Relaxed structures from a DFT study of interstitial H in amorphous In-Ga-Zn oxide (In:Ga:Zn = 1:3:2)

They can include metastable forms and reference structures, such as a clean host or a free molecule. Learned potentials proposed many of the starting structures, and made any amorphous part.

A periodic cell (Ga36HIn12O96Zn24, charge +1), relaxed in r2SCAN:
169
Lattice="12.7676 0 0 0 12.7676 0 0 0 12.7676" pbc="T T T"
In 2.972 2.373 0.007
Ga 2.47 5.884 0.004
O 8.816 6.44 0.184
O 11.31 0.323 0.367
O 3.562 4.423 0.368
Ga 8.959 3.885 0.519
Ga 7.227 7.375 0.452
In 12.413 4.345 0.603
O 5.718 6.287 0.616
O 4.283 9.049 0.719
O 7.241 9.342 0.788
Zn 9.423 0.291 0.993
O 0.464 8.479 0.952
Ga 2.364 9.156 1.066
Ga 11.738 9.508 1.143
Ga 8.833 10.217 1.088
O 6.612 0.795 1.178
Ga 12.546 1.367 1.228
O 11.586 6.32 1.277
O 8.991 2.118 1.352
O 6.649 3.817 1.449
O 2.517 7.261 1.42
O 10.021 8.847 1.419
Zn 2.44 12.274 1.585
Ga 5.421 12.29 1.63
O 1.233 5.175 1.713
Zn 4.374 7.015 1.906
Zn 5.651 9.52 1.939
Ga 0.553 6.922 2.024
Ga 7.275 2.226 2.059
O 2.587 2.572 2.113
O 11.919 2.883 2.1
In 9.634 6.652 2.195
O 0.809 0.356 2.349
O 9.407 4.511 2.291
O 2.254 10.487 2.359
O 9.021 11.509 2.448
Ga 2.695 4.326 2.546
O 7.517 7.048 2.462
Zn 6.286 5.239 2.639
O 4.034 0.072 2.677
O 11.886 10.299 2.794
O 4.22 5.322 3.03
O 5.953 11.098 2.96
Ga 10.573 3.422 3.233
O 5.216 8.223 3.33
Zn 2.011 1.574 3.655
In 0.789 11.324 3.65
O 0.277 7.607 3.761
Zn 10.426 11.389 3.791
O 7.098 2.043 3.886
Zn 11.391 8.601 3.922
H 8.685 8.855 3.903
Zn 7.547 11.352 3.881
O 1.885 4.707 4.241
O 10 7.246 4.15
Ga 6.79 7.54 4.161
O 10.144 1.931 4.273
Ga 4.082 12.045 4.373
O 6.541 5.731 4.548
O 7.951 9.088 4.502
O 11.427 4.458 4.551
O 11.934 12.215 4.749
O 2.256 12.564 4.681
Zn 5.404 1.858 4.835
Zn 3.47 5.797 4.753
Ga 8.495 1.499 4.928
O 2.974 7.655 4.895
Ga 4.376 8.787 4.909
O 3.569 2.374 5.036
Ga 0.408 4.037 5.016
O 8.672 12.348 5.028
O 0.684 2.181 5.14
Ga 1.262 8.161 5.224
O 10.633 9.901 5.17
O 3.762 10.43 5.245
Zn 10.06 5.689 5.397
O 5.49 12.739 5.396
O 0.984 10.019 5.483
In 11.642 1.259 5.66
O 5.83 8.1 5.838
O 8.702 4.309 5.901
Ga 6.939 4.749 6.027
Zn 2.324 1.168 6.347
In 9.32 8.794 6.281
O 5.781 3.284 6.362
Ga 3.855 3.46 6.543
In 11.928 10.962 6.548
O 3.444 5.263 6.638
Ga 2.339 11.005 6.558
O 8.42 1.606 6.776
O 0.48 4.612 6.813
O 9.762 6.952 6.904
O 0.971 7.405 6.875
Ga 8.781 12.27 6.919
O 3.363 12.439 7.095
O 10.603 12.592 7.193
Ga 1.806 5.828 7.342
O 0.794 12.154 7.327
Ga 5.204 12.344 7.291
O 11.308 2.359 7.379
Zn 9.355 3.317 7.46
Ga 5.838 7.448 7.545
O 8.859 10.371 7.547
O 6.483 5.717 7.572
Zn 6.743 2.03 7.726
O 2.831 2.541 7.745
O 7.142 12.187 7.727
O 11.663 9.457 7.93
O 5.249 10.509 7.913
Ga 12.155 3.842 8.038
O 2.347 9.863 8.076
Zn 0.685 8.765 8.325
O 10.489 4.626 8.438
O 7.104 8.483 8.43
Ga 7.071 10.405 8.4
O 5.327 1.073 8.476
O 4.324 7.651 8.554
Zn 10.887 0.947 8.845
Ga 3.991 9.48 8.819
O 7.641 3.333 8.933
In 10.097 6.659 8.906
Zn 10.281 10.058 9.134
Ga 1.169 12.239 9.131
O 1.879 5.779 9.15
Ga 6.897 5.016 9.282
In 3.724 1.751 9.511
Zn 3.769 6.082 9.744
O 12.637 3.712 9.796
O 8.212 6.157 9.834
O 2.819 12.59 9.834
O 12.693 0.793 9.945
O 10.141 11.895 9.946
O 9.57 8.464 9.95
O 10.012 2.183 10.087
Ga 7.8 7.973 10.094
O 0.299 10.988 10.141
O 0.676 8.138 10.185
O 7.431 10.595 10.243
O 5.356 5.001 10.259
Zn 10.774 3.986 10.422
Ga 0.575 6.292 10.382
Ga 8.266 2.457 10.502
O 11.443 6.207 10.463
O 4.415 9.838 10.592
Ga 0.65 2.349 10.709
O 2.415 2.689 10.741
Ga 8.506 11.957 10.822
O 7.597 0.778 10.86
Ga 0.549 9.547 11.308
O 3.249 6.852 11.427
In 11.692 12.099 11.376
O 6.588 8.071 11.462
In 3.414 11.478 11.508
O 4.9 2.303 11.686
Zn 4.526 8.159 11.747
O 7.78 3.656 11.822
Zn 6.269 10.12 11.756
Zn 6.069 0.858 12.029
O 0.861 5.465 11.966
Zn 10.571 6.401 12.167
O 2.03 10.084 12.237
O 11.781 10.16 12.208
In 5.607 4.321 12.309
O 10.547 4.258 12.334
O 0.502 2.44 12.593
O 8.957 11.553 12.567
O 5.347 11.723 12.564
O 2.769 0.287 12.698

A periodic cell (Ga36HIn12O96Zn24, charge +1), relaxed in HSE06:
169
Lattice="12.7676 0 0 0 12.7676 0 0 0 12.7676" pbc="T T T"
O 8.829 6.518 0.14
O 11.306 0.36 0.343
O 3.511 4.46 0.385
Ga 7.221 7.381 0.44
Ga 9.046 3.813 0.504
O 5.678 6.345 0.535
In 12.445 4.364 0.585
O 4.284 9.087 0.736
O 7.241 9.33 0.804
Zn 9.43 0.269 1.014
O 0.454 8.493 0.955
Ga 2.363 9.17 1.069
Ga 8.818 10.211 1.125
O 6.668 0.735 1.249
Ga 12.552 1.392 1.196
O 11.58 6.328 1.242
Ga 11.729 9.516 1.164
O 8.986 2.099 1.357
O 2.515 7.285 1.41
O 10.02 8.862 1.431
O 6.585 3.802 1.493
Zn 2.399 12.281 1.559
Ga 5.39 12.286 1.603
O 1.211 5.21 1.723
Zn 4.379 7.033 1.903
Ga 0.528 6.941 2.023
Zn 5.68 9.505 1.963
Ga 7.269 2.234 2.056
O 2.578 2.588 2.071
O 11.92 2.902 2.061
In 9.604 6.642 2.13
O 9.428 4.5 2.247
O 0.781 0.366 2.327
O 2.209 10.503 2.351
Ga 2.71 4.348 2.478
O 7.464 6.963 2.454
O 9.008 11.532 2.459
O 4.005 0.059 2.643
Zn 6.283 5.216 2.685
O 11.864 10.308 2.812
O 5.942 11.116 2.949
O 4.217 5.348 3.003
Ga 10.609 3.454 3.219
O 5.231 8.229 3.35
Zn 1.993 1.596 3.6
In 0.758 11.34 3.643
O 0.256 7.624 3.756
Zn 10.38 11.344 3.834
Zn 7.475 11.682 3.801
O 7.121 2.041 3.894
Zn 11.359 8.607 3.929
O 10.058 7.165 4.055
O 1.905 4.674 4.204
Ga 6.757 7.479 4.206
O 10.161 1.993 4.289
H 8.901 8.133 4.267
Ga 4.046 12.045 4.339
O 11.452 4.475 4.538
O 6.485 5.686 4.593
O 2.234 12.583 4.64
Zn 3.436 5.82 4.718
O 8.128 8.638 4.696
O 11.912 12.221 4.749
Zn 5.417 1.863 4.828
O 2.939 7.676 4.838
Ga 4.345 8.794 4.904
Ga 8.524 1.598 4.969
O 3.586 2.378 4.992
Ga 0.427 4.048 4.998
O 8.678 12.429 5.027
O 0.671 2.187 5.102
Ga 1.242 8.18 5.21
O 10.617 9.881 5.213
O 3.743 10.443 5.236
O 5.473 12.729 5.342
Zn 10.086 5.694 5.411
O 0.979 10.036 5.476
In 11.644 1.267 5.642
O 8.693 4.329 5.941
O 5.735 8.07 5.856
Ga 6.924 4.747 6.074
Zn 2.298 1.165 6.246
O 5.761 3.279 6.383
Ga 3.831 3.471 6.484
In 9.348 8.832 6.452
In 11.92 10.974 6.534
O 3.424 5.264 6.607
Ga 2.333 11.001 6.567
O 8.415 1.637 6.811
O 0.487 4.622 6.794
O 9.914 6.977 6.912
O 0.986 7.421 6.864
Ga 8.778 12.307 6.914
O 3.354 12.459 7.061
Ga 5.2 12.327 7.238
O 10.599 12.608 7.186
Ga 1.804 5.839 7.332
O 0.786 12.126 7.325
O 11.341 2.352 7.363
Zn 9.361 3.328 7.501
O 2.755 2.542 7.64
O 6.468 5.728 7.604
Ga 5.834 7.467 7.559
O 8.869 10.44 7.609
O 7.115 12.193 7.661
Zn 6.718 2.051 7.761
O 11.657 9.491 7.924
O 5.241 10.52 7.925
Ga 12.186 3.828 8.022
O 2.352 9.861 8.077
Zn 0.672 8.77 8.32
O 5.298 1.047 8.45
O 10.528 4.613 8.438
O 7.134 8.508 8.397
Ga 7.064 10.44 8.407
O 4.347 7.67 8.596
Zn 10.906 0.955 8.842
Ga 3.99 9.491 8.84
In 10.114 6.633 8.911
O 7.611 3.345 8.968
O 1.882 5.792 9.138
Ga 1.11 12.174 9.131
Zn 10.314 10.088 9.175
In 3.573 1.602 9.299
Ga 6.881 5.032 9.315
O 12.683 3.666 9.77
Zn 3.777 6.096 9.764
O 8.217 6.173 9.808
O 2.776 12.484 9.797
O 9.585 8.46 9.908
O 12.702 0.768 9.957
O 10.002 2.206 10.046
O 10.142 11.917 9.982
Ga 7.818 7.987 10.072
O 0.233 10.954 10.144
O 0.652 8.15 10.187
O 7.425 10.638 10.236
O 5.366 5.026 10.313
Zn 10.829 3.969 10.41
O 11.463 6.193 10.446
Ga 0.591 6.31 10.375
Ga 8.274 2.476 10.519
O 4.416 9.848 10.608
Ga 0.694 2.322 10.702
O 2.482 2.564 10.696
O 7.612 0.797 10.882
Ga 8.509 11.971 10.851
Ga 0.534 9.541 11.332
O 3.223 6.899 11.415
O 6.615 8.112 11.439
In 11.687 12.098 11.394
In 3.413 11.469 11.515
Zn 6.263 10.136 11.741
Zn 4.553 8.146 11.783
O 4.972 2.363 11.94
O 7.826 3.656 11.86
O 0.873 5.478 11.952
Zn 6.115 0.889 12.086
Zn 10.596 6.407 12.156
O 2.022 10.087 12.234
O 11.786 10.179 12.239
O 10.594 4.25 12.318
In 5.6 4.351 12.368
O 0.528 2.455 12.568
O 8.948 11.535 12.585
O 5.344 11.748 12.551
O 2.754 0.279 12.669
In 3.019 2.365 12.761
Ga 2.464 5.932 12.763

A periodic cell (Ga36HIn12O96Zn24, charge +1), relaxed in r2SCAN:
169
Lattice="12.7676 0 0 0 12.7676 0 0 0 12.7676" pbc="T T T"
Ga 2.447 5.899 0.012
O 8.78 6.355 0.21
O 11.397 0.354 0.264
O 3.543 4.425 0.389
Ga 7.219 7.367 0.412
Ga 8.86 3.966 0.524
In 12.374 4.345 0.618
O 5.664 6.332 0.564
O 7.315 9.28 0.68
O 4.294 9.072 0.769
O 0.413 8.44 0.856
Zn 9.567 0.349 0.982
Ga 11.624 9.368 0.972
Ga 2.35 9.161 1.077
O 6.147 1.146 1.176
Ga 12.604 1.364 1.197
O 8.91 2.118 1.266
O 11.522 6.331 1.286
O 6.798 3.959 1.419
O 2.485 7.274 1.425
Ga 8.666 10.377 1.365
Ga 5.644 12.245 1.617
O 1.202 5.178 1.741
O 9.974 8.889 1.669
Zn 2.57 12.231 1.667
Zn 4.37 7.087 1.914
Zn 5.756 9.559 1.902
Ga 7.244 2.282 2.032
Ga 0.499 6.934 1.999
O 2.7 2.551 2.121
O 11.913 2.848 2.097
In 9.544 6.644 2.244
O 0.88 0.382 2.317
O 9.42 4.498 2.32
H 11.145 11.107 2.341
O 9.627 11.657 2.347
O 7.447 7.111 2.435
O 2.154 10.441 2.384
O 11.945 10.505 2.446
Ga 2.739 4.335 2.486
O 6.821 11.107 2.503
Zn 6.313 5.33 2.653
O 4.236 12.343 2.768
O 4.245 5.36 3.019
Ga 10.585 3.416 3.245
O 5.212 8.34 3.311
In 0.743 11.375 3.632
Zn 1.993 1.628 3.65
O 0.089 7.735 3.672
Zn 11.122 8.633 3.744
O 7.105 2.024 3.865
O 1.932 4.598 4.223
O 9.834 7.22 4.221
Ga 6.812 7.681 4.178
Zn 10.11 11.55 4.169
O 10.14 1.913 4.282
O 6.657 5.817 4.536
Zn 7.043 11.184 4.469
O 11.435 4.451 4.564
O 2.797 7.613 4.648
Ga 3.961 12.04 4.587
O 2.187 12.62 4.617
Zn 3.443 5.788 4.738
O 7.638 9.282 4.743
Zn 5.447 1.766 4.8
O 11.9 12.211 4.766
Ga 8.487 1.511 4.941
Ga 4.229 8.694 4.856
O 3.628 2.232 5.042
Ga 0.416 4.036 5.013
Ga 1.133 8.168 5.145
O 10.639 9.902 5.122
O 8.563 12.341 5.082
O 0.691 2.177 5.162
O 3.67 10.335 5.271
O 5.662 12.495 5.309
Zn 10.036 5.682 5.447
O 0.943 10.033 5.481
In 11.645 1.272 5.677
O 5.553 7.899 5.832
O 8.696 4.285 5.924
Ga 6.939 4.782 6.002
In 9.169 8.769 6.078
O 5.79 3.279 6.294
Zn 2.241 1.132 6.389
Ga 3.865 3.406 6.502
O 3.434 5.218 6.604
Ga 2.331 10.924 6.608
In 11.945 10.941 6.551
O 8.427 1.591 6.792
O 0.481 4.619 6.805
O 1.014 7.419 6.832
O 3.48 12.391 6.813
O 9.823 7.034 6.894
Ga 8.802 12.275 6.98
O 10.63 12.59 7.2
Ga 1.816 5.824 7.329
O 0.893 12.179 7.331
Ga 5.261 12.294 7.338
O 11.316 2.362 7.396
Zn 9.343 3.319 7.499
Ga 5.775 7.405 7.549
O 8.898 10.349 7.514
O 6.463 5.688 7.576
Zn 6.736 2.07 7.691
O 2.84 2.506 7.729
O 7.157 12.158 7.761
Ga 12.15 3.86 8.037
O 11.759 9.542 8.014
O 5.269 10.488 7.952
O 2.373 9.861 8.136
Zn 0.72 8.73 8.326
O 5.307 1.091 8.386
O 10.492 4.651 8.418
O 7.088 8.445 8.378
Ga 7.121 10.357 8.392
O 4.3 7.633 8.609
Zn 10.893 0.953 8.866
O 7.628 3.326 8.919
In 10.102 6.691 8.88
Ga 4.02 9.459 8.872
O 1.863 5.767 9.14
Zn 10.248 10.041 9.104
Ga 1.225 12.275 9.158
Ga 6.894 5.01 9.285
In 3.777 1.804 9.536
O 12.62 3.737 9.802
Zn 3.744 6.08 9.772
O 8.225 6.141 9.814
O 2.916 12.593 9.794
O 12.717 0.807 9.92
O 9.552 8.459 9.945
O 10.122 11.897 9.975
O 9.993 2.212 10.056
Ga 7.788 7.952 10.054
O 5.34 5.009 10.247
O 0.705 8.106 10.175
O 7.479 10.564 10.226
O 0.414 11.019 10.195
Zn 10.745 4.011 10.421
Ga 0.553 6.264 10.382
Ga 8.246 2.449 10.498
O 11.42 6.209 10.466
O 4.435 9.831 10.634
Ga 0.635 2.373 10.71
O 2.398 2.683 10.736
O 7.574 0.773 10.841
Ga 8.496 11.945 10.893
Ga 0.579 9.511 11.301
In 11.726 12.05 11.335
O 3.232 6.864 11.446
O 6.566 8.022 11.405
O 4.876 2.338 11.547
In 3.455 11.477 11.528
O 7.737 3.687 11.765
Zn 4.544 8.142 11.798
Zn 6.339 10.096 11.75
Zn 6.031 0.885 11.986
O 0.84 5.461 11.98
O 11.695 10.048 12.06
Zn 10.535 6.355 12.171
O 2.04 10.083 12.248
O 10.509 4.245 12.344
In 5.603 4.36 12.291
O 5.45 11.727 12.54
O 0.542 2.476 12.6
O 8.794 11.614 12.675
O 2.855 0.262 12.762
In 2.996 2.355 12.76

A periodic cell (Ga36HIn12O96Zn24, charge +1), relaxed in HSE06:
169
Lattice="12.7676 0 0 0 12.7676 0 0 0 12.7676" pbc="T T T"
Ga 2.442 5.904 0.007
O 8.806 6.426 0.203
O 11.41 0.361 0.253
O 3.538 4.429 0.37
Ga 7.224 7.376 0.414
Ga 8.899 3.898 0.516
In 12.384 4.35 0.611
O 5.681 6.328 0.563
O 7.338 9.286 0.7
O 4.301 9.059 0.788
O 0.418 8.452 0.88
Zn 9.578 0.333 0.977
Ga 11.655 9.408 0.997
Ga 2.356 9.165 1.091
O 6.163 1.124 1.186
Ga 12.612 1.374 1.189
O 8.898 2.095 1.269
O 11.528 6.32 1.287
O 6.768 3.94 1.426
O 2.48 7.277 1.417
Ga 8.707 10.359 1.353
Ga 5.627 12.242 1.631
O 1.205 5.187 1.724
O 10.025 8.905 1.716
Zn 2.563 12.254 1.673
Zn 4.368 7.09 1.904
Zn 5.774 9.54 1.917
Ga 7.233 2.279 2.037
Ga 0.493 6.936 1.997
O 2.708 2.558 2.102
O 11.902 2.854 2.075
In 9.536 6.616 2.229
O 0.883 0.409 2.323
O 9.421 4.477 2.294
H 11.171 11.192 2.304
O 7.447 7.102 2.437
O 2.145 10.457 2.38
O 11.975 10.616 2.391
O 9.598 11.659 2.352
Ga 2.738 4.337 2.464
O 6.776 11.105 2.527
Zn 6.304 5.329 2.648
O 4.222 12.371 2.778
O 4.23 5.363 3.008
Ga 10.591 3.415 3.241
O 5.217 8.325 3.324
In 0.751 11.398 3.634
Zn 2.004 1.646 3.653
O 0.084 7.741 3.67
Zn 11.088 8.582 3.746
O 7.107 2.016 3.867
O 1.909 4.584 4.196
O 9.814 7.175 4.199
Ga 6.816 7.668 4.182
Zn 10.12 11.526 4.161
O 10.137 1.919 4.286
O 6.652 5.812 4.541
Zn 7.045 11.177 4.471
O 11.43 4.443 4.56
Ga 3.955 12.034 4.589
O 2.186 12.624 4.621
Zn 3.398 5.789 4.718
O 2.79 7.624 4.657
Zn 5.445 1.76 4.806
O 7.643 9.259 4.764
O 11.9 12.21 4.773
Ga 8.487 1.492 4.934
Ga 4.233 8.687 4.861
O 3.623 2.236 5.044
Ga 0.408 4.031 5.012
Ga 1.126 8.179 5.141
O 10.649 9.882 5.114
O 8.572 12.329 5.08
O 0.673 2.176 5.161
O 3.672 10.33 5.266
O 5.651 12.497 5.314
Zn 10.022 5.679 5.459
O 0.946 10.042 5.476
In 11.636 1.273 5.668
O 5.549 7.9 5.843
O 8.678 4.302 5.956
Ga 6.923 4.787 6.01
In 9.174 8.782 6.09
O 5.777 3.284 6.297
Zn 2.249 1.123 6.386
Ga 3.855 3.405 6.5
In 11.951 10.949 6.542
O 3.4 5.206 6.586
Ga 2.333 10.918 6.609
O 8.415 1.584 6.78
O 0.471 4.615 6.801
O 1.004 7.419 6.822
O 3.482 12.378 6.81
O 9.842 7.061 6.897
Ga 8.802 12.273 6.974
O 10.626 12.588 7.194
Ga 1.798 5.825 7.326
O 0.899 12.168 7.341
Ga 5.26 12.287 7.337
O 11.313 2.357 7.383
Zn 9.336 3.308 7.506
O 8.896 10.348 7.514
O 6.442 5.691 7.582
Ga 5.775 7.415 7.556
Zn 6.725 2.074 7.688
O 2.858 2.49 7.731
O 7.158 12.147 7.747
Ga 12.142 3.852 8.029
O 11.775 9.578 8.011
O 5.272 10.492 7.965
O 2.383 9.853 8.129
Zn 0.721 8.733 8.323
O 5.309 1.076 8.394
O 10.496 4.653 8.405
O 7.08 8.452 8.391
Ga 7.121 10.361 8.4
O 4.309 7.642 8.622
Zn 10.906 0.952 8.866
O 7.603 3.324 8.93
In 10.083 6.677 8.875
Ga 4.023 9.465 8.879
O 1.851 5.78 9.134
Zn 10.25 10.035 9.096
Ga 1.223 12.268 9.164
Ga 6.878 5.01 9.286
In 3.773 1.778 9.531
O 12.62 3.709 9.786
Zn 3.74 6.086 9.778
O 8.209 6.143 9.801
O 2.912 12.581 9.802
O 12.719 0.798 9.926
O 9.547 8.448 9.925
O 9.973 2.227 10.021
O 10.135 11.896 9.985
Ga 7.785 7.952 10.058
O 0.691 8.115 10.179
O 7.483 10.58 10.227
O 0.428 11.028 10.223
O 5.345 5.014 10.268
Zn 10.756 4.007 10.412
O 11.418 6.205 10.448
Ga 0.547 6.277 10.379
Ga 8.238 2.449 10.496
O 4.428 9.842 10.639
Ga 0.64 2.364 10.708
O 2.404 2.648 10.734
O 7.59 0.773 10.865
Ga 8.51 11.946 10.893
Ga 0.589 9.513 11.31
In 11.728 12.039 11.342
O 3.234 6.869 11.449
O 6.576 8.048 11.417
In 3.45 11.477 11.537
O 4.882 2.34 11.557
O 7.754 3.676 11.782
Zn 4.537 8.156 11.801
Zn 6.346 10.109 11.756
Zn 6.035 0.883 12.002
O 0.834 5.475 11.973
O 11.711 10.047 12.071
Zn 10.551 6.359 12.168
O 10.522 4.243 12.339
In 5.606 4.36 12.303
O 2.054 10.07 12.254
O 0.539 2.484 12.591
O 5.437 11.722 12.554
O 8.831 11.591 12.664
O 2.862 0.265 12.758
In 3.011 2.354 12.751

A periodic cell (Ga36HIn12O96Zn24, charge +1), relaxed in r2SCAN:
169
Lattice="12.7676 0 0 0 12.7676 0 0 0 12.7676" pbc="T T T"
In 3.045 2.357 0.027
Ga 2.492 5.874 0.04
O 8.786 6.32 0.219
O 3.342 0.205 0.263
O 11.297 0.33 0.362
O 3.617 4.405 0.378
Ga 8.864 3.984 0.518
O 5.611 6.458 0.512
Ga 7.246 7.379 0.471
In 12.409 4.341 0.636
O 4.245 9.319 0.625
O 7.262 9.333 0.806
O 0.492 8.418 0.918
Zn 9.436 0.277 0.995
Ga 8.88 10.184 1.031
O 6.032 1.25 1.074
Ga 2.366 9.161 1.057
Ga 11.754 9.435 1.144
O 8.849 2.077 1.234
Ga 12.511 1.364 1.252
O 11.598 6.292 1.327
O 10.03 8.764 1.317
Ga 5.049 12.538 1.332
O 6.799 3.993 1.386
O 2.606 7.285 1.438
O 1.297 5.182 1.717
Zn 2.39 12.194 1.718
Zn 5.627 9.641 1.865
Ga 7.186 2.276 1.986
Zn 4.416 6.967 2.026
O 2.63 2.536 2.13
O 11.922 2.884 2.139
Ga 0.575 6.909 2.05
In 9.621 6.649 2.235
O 0.787 0.33 2.333
O 9.407 4.494 2.32
O 7.485 7.025 2.433
O 2.157 10.402 2.413
O 9.134 11.473 2.379
Ga 2.73 4.295 2.577
Zn 6.402 5.238 2.743
O 6.255 11.329 2.652
O 11.882 10.216 2.798
O 4.048 12.565 2.885
O 4.274 5.267 3.083
Ga 10.57 3.438 3.268
O 5.228 8.348 3.275
H 5.621 11.669 3.305
Zn 1.958 1.594 3.69
In 0.744 11.265 3.702
O 7.074 2.061 3.814
O 0.263 7.571 3.783
Zn 10.458 11.342 3.793
Zn 7.788 10.991 3.859
Zn 11.363 8.557 3.951
Ga 6.837 7.669 4.131
O 10.108 1.912 4.233
O 9.982 7.208 4.189
O 1.899 4.651 4.258
O 11.423 4.445 4.6
O 6.615 5.824 4.571
O 7.813 9.193 4.553
Ga 3.882 12.195 4.744
O 2.067 12.621 4.721
Ga 8.449 1.426 4.849
Zn 5.414 1.844 4.796
Zn 3.476 5.766 4.799
O 2.951 7.622 4.795
O 11.925 12.205 4.769
Ga 4.33 8.788 4.876
O 3.555 2.279 5.032
O 8.676 12.306 4.979
Ga 0.402 4.036 5.052
O 0.635 2.178 5.185
Ga 1.26 8.129 5.237
O 10.673 9.889 5.193
O 3.679 10.402 5.27
O 5.552 12.724 5.402
Zn 10.056 5.685 5.455
In 11.565 1.259 5.649
O 0.97 9.986 5.553
O 5.713 8.037 5.821
O 8.692 4.316 5.915
Ga 6.931 4.762 6.02
In 9.193 8.757 6.066
O 5.763 3.281 6.313
Zn 2.099 1.111 6.47
Ga 3.825 3.362 6.535
In 11.922 10.954 6.582
O 8.406 1.583 6.701
O 3.434 5.179 6.657
Ga 2.318 10.916 6.662
O 0.486 4.601 6.845
O 9.799 7.017 6.896
O 1.046 7.393 6.907
Ga 8.786 12.232 6.867
O 3.422 12.402 6.897
O 10.602 12.59 7.181
Ga 5.266 12.335 7.308
O 11.289 2.354 7.388
Zn 9.353 3.304 7.445
Ga 1.827 5.791 7.386
O 0.859 12.179 7.397
Ga 5.81 7.42 7.52
O 8.876 10.325 7.478
O 6.471 5.7 7.57
Zn 6.751 2.029 7.671
O 7.179 12.173 7.74
O 2.799 2.469 7.771
O 5.26 10.514 7.939
O 11.754 9.492 7.997
Ga 12.143 3.83 8.058
O 2.368 9.863 8.191
O 5.318 1.085 8.432
O 10.498 4.645 8.426
O 7.078 8.452 8.409
Zn 0.717 8.729 8.375
Ga 7.109 10.367 8.353
O 4.295 7.623 8.526
Zn 10.878 0.93 8.854
O 7.649 3.326 8.887
In 10.14 6.689 8.88
Ga 4.041 9.441 8.856
Zn 10.254 10.04 9.063
O 1.885 5.759 9.193
Ga 1.182 12.239 9.229
Ga 6.926 5.017 9.269
In 3.758 1.76 9.559
O 12.64 3.711 9.815
Zn 3.771 6.126 9.771
O 8.256 6.144 9.807
O 9.591 8.464 9.941
O 10.141 11.9 9.904
O 2.853 12.563 9.934
O 12.678 0.779 9.984
O 10.042 2.218 10.074
Ga 7.828 7.955 10.052
O 0.71 8.123 10.24
O 7.481 10.564 10.186
O 0.274 10.984 10.169
O 5.386 5.076 10.254
Zn 10.772 4.033 10.438
Ga 0.583 6.277 10.428
Ga 8.297 2.484 10.468
O 11.445 6.204 10.49
O 4.462 9.735 10.622
O 7.645 0.795 10.799
Ga 0.595 2.342 10.757
O 2.37 2.562 10.813
Ga 8.504 11.95 10.78
Ga 0.548 9.554 11.329
In 11.631 12.057 11.389
O 4.878 2.357 11.479
O 3.236 6.866 11.461
O 6.674 8.069 11.457
In 3.53 11.376 11.55
O 7.749 3.69 11.75
Zn 6.332 10.081 11.702
Zn 6.088 0.938 11.871
Zn 4.628 8.043 11.893
O 0.883 5.422 11.995
Zn 10.558 6.377 12.198
O 11.771 10.134 12.231
In 5.624 4.383 12.266
O 1.96 10.215 12.297
O 10.53 4.248 12.366
O 5.543 11.765 12.399
O 8.979 11.546 12.521
O 0.514 2.415 12.644
